Relaxed structures: In0.4375Ga0.5625As/AlAs on GaAs(001)

Each layer is strained to the substrate's lattice, and an alloy is one quasirandom cell.

A superlattice of the two layers (Al24As48Ga14In10), relaxed in r2SCAN:
96
Lattice="7.9917 0 0 0 7.9917 0 0 0 35.11" pbc="T T T"
Ga 4.012 4.01 0.786
In 7.966 4.009 0.808
Ga 4.012 7.975 0.825
In 7.967 7.976 0.812
As 2.102 4.075 2.272
As 2.084 7.911 2.307
As 5.9 0.005 2.385
As 5.88 3.99 2.351
In 2.04 2.014 3.83
Ga 5.933 2.014 3.8
Ga 2.05 5.977 3.774
Ga 5.944 5.978 3.776
As 7.99 5.915 5.13
As 7.871 2.091 5.26
As 4 5.992 5.264
As 4.103 1.993 5.394
Ga 4.023 4.032 6.731
Ga 7.943 4.044 6.713
Ga 4.038 7.95 6.739
In 7.954 7.958 6.744
As 1.997 4.002 8.079
As 2.111 0.003 8.184
As 5.971 4.103 8.203
As 5.883 7.892 8.306
In 2.08 2.032 9.781
In 5.934 2.028 9.787
In 2.065 5.968 9.778
Ga 5.931 5.971 9.779
As 7.889 5.988 11.181
As 0.013 2.002 11.307
As 4.105 5.97 11.416
As 4.007 2.016 11.545
Ga 4.042 4.033 12.924
In 7.953 4.038 12.873
In 7.954 7.948 12.861
Ga 4.041 7.951 12.89
As 2.088 7.873 14.336
As 2.082 4.112 14.352
As 5.916 3.999 14.485
As 5.911 7.987 14.468
In 2.025 1.992 15.834
Ga 5.953 1.994 15.892
Ga 2.037 5.996 15.875
Ga 5.964 5.997 15.896
As 0.008 5.997 17.281
As 4.07 1.996 17.425
As 7.907 1.994 17.353
As 3.995 5.995 17.353
Al 7.977 4.011 18.736
Al 7.977 7.976 18.741
Al 4.009 4.011 18.786
Al 4.009 7.976 18.789
As 1.985 3.997 20.167
As 6.006 4.014 20.198
As 1.985 7.99 20.17
As 6.006 7.972 20.201
Al 1.992 1.998 21.593
Al 6 1.998 21.598
Al 1.991 5.993 21.597
Al 6 5.993 21.632
As 0.002 1.998 23.023
As 3.994 1.998 23.015
As 0.009 5.993 23.037
As 3.987 5.993 23.028
Al 0.002 0.002 24.447
Al 3.993 0.002 24.447
Al 0.002 3.993 24.447
Al 3.993 3.993 24.447
As 1.995 0.001 25.869
As 5.997 0 25.866
As 1.995 3.994 25.868
As 5.997 3.995 25.865
Al 1.991 1.998 27.288
Al 6.001 1.998 27.288
Al 1.991 5.993 27.289
Al 6.001 5.993 27.289
As 0.002 1.999 28.724
As 3.995 1.998 28.689
As 0.001 5.992 28.729
As 3.995 5.992 28.694
Al 3.994 0.002 30.104
Al 3.994 3.992 30.107
Al 0.004 0.002 30.152
Al 0.004 3.992 30.158
As 5.969 0.008 31.54
As 5.967 3.986 31.547
As 2.025 0.002 31.554
As 2.027 3.993 31.561
Al 5.957 5.997 32.946
Al 2.039 1.994 32.987
Al 5.954 1.994 32.981
Al 2.041 5.996 32.979
As 7.99 1.995 34.301
As 7.979 5.994 34.27
As 3.999 1.988 34.485
As 4.018 6.002 34.454
